Relaxed structures: Mg4Bi3

One point defect at a time was put into Mg4Bi3: Mg vacancy; Bi-on-Mg antisite; Mg-on-Bi antisite. The perfect cell has 28 atoms. Its lattice was held, and the atoms relaxed.

Mg4Bi3 (I-43d), relaxed in PBEsol:
{"group": "I-43d", "cell": {"a": 8.95}, "sites": [["Bi", "12a", 0, 0.25, 0.375], ["Mg", "16c", 0.0832, 0.0832, 0.0832]]}

Mg4Bi3 (I-43d), relaxed in r2SCAN+SOC:
{"group": "I-43d", "cell": {"a": 8.998}, "sites": [["Bi", "12a", 0, 0.25, 0.375], ["Mg", "16c", 0.0837, 0.0837, 0.0837]]}

A neutral Mg vacancy in Mg4Bi3 (I-43d), 28-atom cell, relaxed in r2SCAN:
{"group": "R3", "cell": {"a": 12.707, "c": 15.563}, "sites": [["Bi", "9b", 0.159, 0.708, 0.9603], ["Bi", "9b", 0.1648, 0.4592, 0.7102], ["Bi", "9b", 0.1719, 0.4634, 0.2048], ["Bi", "9b", 0.1725, 0.7128, 0.4593], ["Mg", "3a", 0, 0, 0.4051], ["Mg", "3a", 0, 0, 0.6671], ["Mg", "3a", 0, 0, 0.9232], ["Mg", "9b", 0.0511, 0.7811, 0.1126], ["Mg", "9b", 0.0532, 0.4441, 0.5266], ["Mg", "9b", 0.0532, 0.6058, 0.2802], ["Mg", "9b", 0.0545, 0.4436, 0.0251]]}

A neutral Mg vacancy in Mg4Bi3 (I-43d), 28-atom cell, relaxed in PBEsol:
{"group": "R3", "cell": {"a": 12.657, "c": 15.501}, "sites": [["Bi", "9b", 0.1652, 0.7074, 0.4594], ["Bi", "9b", 0.1677, 0.4618, 0.2088], ["Bi", "9b", 0.1711, 0.7094, 0.9523], ["Bi", "9b", 0.1746, 0.4614, 0.7128], ["Mg", "3a", 0, 0, 0.4134], ["Mg", "3a", 0, 0, 0.6694], ["Mg", "3a", 0, 0, 0.9193], ["Mg", "9b", 0.0509, 0.6018, 0.774], ["Mg", "9b", 0.0526, 0.2762, 0.8628], ["Mg", "9b", 0.0529, 0.6119, 0.2791], ["Mg", "9b", 0.0546, 0.4431, 0.0277]]}

A neutral Mg vacancy in Mg4Bi3 (I-43d), 28-atom cell, relaxed in r2SCAN+SOC:
{"group": "R3", "cell": {"a": 12.725, "c": 15.585}, "sites": [["Bi", "9b", 0.1613, 0.709, 0.9604], ["Bi", "9b", 0.1646, 0.4592, 0.7092], ["Bi", "9b", 0.1698, 0.7113, 0.4589], ["Bi", "9b", 0.1718, 0.4621, 0.2058], ["Mg", "3a", 0, 0, 0.4078], ["Mg", "3a", 0, 0, 0.668], ["Mg", "3a", 0, 0, 0.9207], ["Mg", "9b", 0.0512, 0.7823, 0.1126], ["Mg", "9b", 0.0526, 0.6059, 0.2798], ["Mg", "9b", 0.0534, 0.4431, 0.5268], ["Mg", "9b", 0.055, 0.4445, 0.0254]]}

A neutral Bi-on-Mg antisite in Mg4Bi3 (I-43d), 28-atom cell, relaxed in r2SCAN:
{"group": "R3", "cell": {"a": 12.707, "c": 15.563}, "sites": [["Bi", "3a", 0, 0, 0.1602], ["Bi", "9b", 0.1593, 0.4511, 0.6997], ["Bi", "9b", 0.1634, 0.4567, 0.2094], ["Bi", "9b", 0.1654, 0.714, 0.9656], ["Bi", "9b", 0.1702, 0.7139, 0.4607], ["Mg", "3a", 0, 0, 0.419], ["Mg", "3a", 0, 0, 0.667], ["Mg", "3a", 0, 0, 0.9122], ["Mg", "9b", 0.0473, 0.7727, 0.116], ["Mg", "9b", 0.048, 0.7763, 0.6132], ["Mg", "9b", 0.051, 0.4478, 0.5212], ["Mg", "9b", 0.0581, 0.4515, 0.028]]}

A neutral Bi-on-Mg antisite in Mg4Bi3 (I-43d), 28-atom cell, relaxed in PBEsol:
{"group": "R3", "cell": {"a": 12.657, "c": 15.501}, "sites": [["Bi", "3a", 0, 0, 0.1629], ["Bi", "9b", 0.1591, 0.4526, 0.6988], ["Bi", "9b", 0.1621, 0.457, 0.2094], ["Bi", "9b", 0.1655, 0.7142, 0.9658], ["Bi", "9b", 0.1693, 0.7139, 0.4612], ["Mg", "3a", 0, 0, 0.4198], ["Mg", "3a", 0, 0, 0.6686], ["Mg", "3a", 0, 0, 0.9135], ["Mg", "9b", 0.0486, 0.7771, 0.6132], ["Mg", "9b", 0.049, 0.7759, 0.1162], ["Mg", "9b", 0.0497, 0.4481, 0.5198], ["Mg", "9b", 0.0575, 0.4519, 0.0273]]}

A neutral Bi-on-Mg antisite in Mg4Bi3 (I-43d), 28-atom cell, relaxed in r2SCAN+SOC:
{"group": "R3", "cell": {"a": 12.725, "c": 15.585}, "sites": [["Bi", "3a", 0, 0, 0.1618], ["Bi", "9b", 0.1599, 0.4498, 0.7], ["Bi", "9b", 0.1628, 0.7126, 0.9667], ["Bi", "9b", 0.1643, 0.4565, 0.2091], ["Bi", "9b", 0.1693, 0.7118, 0.4594], ["Mg", "3a", 0, 0, 0.4189], ["Mg", "3a", 0, 0, 0.6662], ["Mg", "3a", 0, 0, 0.9127], ["Mg", "9b", 0.0482, 0.7752, 0.1158], ["Mg", "9b", 0.0503, 0.7774, 0.612], ["Mg", "9b", 0.0517, 0.4465, 0.5222], ["Mg", "9b", 0.0583, 0.4504, 0.0283]]}

A neutral Mg-on-Bi antisite in Mg4Bi3 (I-43d), 28-atom cell, relaxed in r2SCAN:
{"group": "P-4", "cell": {"a": 8.985, "c": 8.985}, "sites": [["Bi", "1c", 0.5, 0.5, 0], ["Bi", "2g", 0, 0.5, 0.2385], ["Bi", "4h", 0.1243, 0.247, 0.8547], ["Bi", "4h", 0.2395, 0.6436, 0.6225], ["Mg", "1b", 0, 0, 0.5], ["Mg", "4h", 0.083, 0.1748, 0.1818], ["Mg", "4h", 0.0908, 0.3526, 0.5346], ["Mg", "4h", 0.1683, 0.5849, 0.9579], ["Mg", "4h", 0.3317, 0.5801, 0.2916]]}

A neutral Mg-on-Bi antisite in Mg4Bi3 (I-43d), 28-atom cell, relaxed in PBEsol:
{"group": "P-4", "cell": {"a": 8.95, "c": 8.95}, "sites": [["Bi", "1c", 0.5, 0.5, 0], ["Bi", "2g", 0, 0.5, 0.2383], ["Bi", "4h", 0.1241, 0.2483, 0.8528], ["Bi", "4h", 0.2391, 0.6417, 0.625], ["Mg", "1b", 0, 0, 0.5], ["Mg", "4h", 0.0821, 0.1739, 0.1804], ["Mg", "4h", 0.0894, 0.3499, 0.532], ["Mg", "4h", 0.1703, 0.5836, 0.9584], ["Mg", "4h", 0.3337, 0.5793, 0.295]]}

A neutral Mg-on-Bi antisite in Mg4Bi3 (I-43d), 28-atom cell, relaxed in r2SCAN+SOC:
{"group": "P-4", "cell": {"a": 8.998, "c": 8.998}, "sites": [["Bi", "1c", 0.5, 0.5, 0], ["Bi", "2g", 0, 0.5, 0.2389], ["Bi", "4h", 0.1243, 0.2472, 0.8572], ["Bi", "4h", 0.2413, 0.6394, 0.622], ["Mg", "1b", 0, 0, 0.5], ["Mg", "4h", 0.0834, 0.1743, 0.1869], ["Mg", "4h", 0.0893, 0.349, 0.5343], ["Mg", "4h", 0.1678, 0.5849, 0.9576], ["Mg", "4h", 0.3325, 0.5803, 0.291]]}
